Relaxed point defects in NbSbRu (F-43m)

Each is one defect in a periodic cell, named by the atoms that it adds and removes. Nearby atoms may have rearranged, and its site needn't be the most stable one. Unless it was free, the lattice is the bulk crystal's, which may come from another functional.

One interstitial H atom (HNb4Ru4Sb4, net moment 0.8 μB), relaxed in r2SCAN with the lattice free:
13
Lattice="0 0 -6.1209 6.2219 0.0436 0 6.1783 -6.1783 -6.1209" pbc="T T T"
Sb 6.288 -6.06 -9.187
Nb 9.313 -6.084 -9.155
Sb 9.289 -3.058 -9.187
Ru 4.678 -4.581 -7.639
Nb 6.233 -6.114 -6.12
Sb 9.355 -6.125 -6.118
Nb 3.122 -3.047 -6.12
Sb 6.222 -2.993 -6.118
Ru 7.789 -4.559 -4.626
Ru 4.699 -1.47 -4.484
Nb 6.264 -3.034 -3.035
H 4.699 -1.47 -2.854
Ru 1.588 -1.492 -1.519
